Relaxed structures: RhCuTe4

Hydrostatic pressure was applied to RhCuTe4. The atoms and the lattice relaxed at each pressure.

RhCuTe4 (P2/m), at 2 GPa, relaxed in r2SCAN:
{"group": "P2/m", "cell": {"a": 5.268, "b": 3.957, "c": 7.03, "beta": 90.69}, "sites": [["Cu", "1a", 0, 0, 0], ["Rh", "1f", 0, 0.5, 0.5], ["Te", "2m", 0.2854, 0, 0.3706], ["Te", "2n", 0.2241, 0.5, 0.8379]]}

RhCuTe4 (P2/m), at 2 GPa, relaxed in PBEsol:
{"group": "P2/m", "cell": {"a": 5.09, "b": 3.929, "c": 6.847, "beta": 90.31}, "sites": [["Cu", "1a", 0, 0, 0], ["Rh", "1f", 0, 0.5, 0.5], ["Te", "2m", 0.2816, 0, 0.356], ["Te", "2n", 0.245, 0.5, 0.8365]]}

RhCuTe4 (P2/m), at 2 GPa, relaxed in HSE06:
{"group": "P2/m", "cell": {"a": 5.202, "b": 3.96, "c": 7.057, "beta": 90.05}, "sites": [["Cu", "1a", 0, 0, 0], ["Rh", "1f", 0, 0.5, 0.5], ["Te", "2m", 0.2883, 0, 0.6258], ["Te", "2n", 0.2202, 0.5, 0.1649]]}

RhCuTe4 (P2/m), at 4 GPa, relaxed in r2SCAN:
{"group": "P2/m", "cell": {"a": 5.173, "b": 3.936, "c": 6.915, "beta": 90.45}, "sites": [["Cu", "1a", 0, 0, 0], ["Rh", "1f", 0, 0.5, 0.5], ["Te", "2m", 0.2861, 0, 0.3644], ["Te", "2n", 0.2346, 0.5, 0.8385]]}

RhCuTe4 (P2/m), at 4 GPa, relaxed in PBEsol:
{"group": "P2/m", "cell": {"a": 5.031, "b": 3.904, "c": 6.778, "beta": 90.2}, "sites": [["Cu", "1a", 0, 0, 0], ["Rh", "1f", 0, 0.5, 0.5], ["Te", "2m", 0.282, 0, 0.3516], ["Te", "2n", 0.251, 0.5, 0.8365]]}

RhCuTe4 (P2/m), at 4 GPa, relaxed in HSE06:
{"group": "P2/m", "cell": {"a": 5.112, "b": 3.941, "c": 6.938, "beta": 90.18}, "sites": [["Cu", "1a", 0, 0, 0], ["Rh", "1f", 0, 0.5, 0.5], ["Te", "2m", 0.2887, 0, 0.6312], ["Te", "2n", 0.2301, 0.5, 0.1635]]}

RhCuTe4 (P2/m), at 8 GPa, relaxed in r2SCAN:
{"group": "P2/m", "cell": {"a": 5.042, "b": 3.89, "c": 6.764, "beta": 90.27}, "sites": [["Cu", "1a", 0, 0, 0], ["Rh", "1f", 0, 0.5, 0.5], ["Te", "2m", 0.2857, 0, 0.3542], ["Te", "2n", 0.2496, 0.5, 0.8383]]}

RhCuTe4 (P2/m), at 8 GPa, relaxed in PBEsol:
{"group": "P2/m", "cell": {"a": 4.943, "b": 3.862, "c": 6.676, "beta": 90.03}, "sites": [["Cu", "1a", 0, 0, 0], ["Rh", "1f", 0, 0.5, 0.5], ["Te", "2m", 0.283, 0, 0.6551], ["Te", "2n", 0.259, 0.5, 0.1642]]}

RhCuTe4 (P2/m), at 8 GPa, relaxed in HSE06:
{"group": "P2/m", "cell": {"a": 4.994, "b": 3.908, "c": 6.778, "beta": 90.37}, "sites": [["Cu", "1a", 0, 0, 0], ["Rh", "1f", 0, 0.5, 0.5], ["Te", "2m", 0.2891, 0, 0.6383], ["Te", "2n", 0.2412, 0.5, 0.162]]}
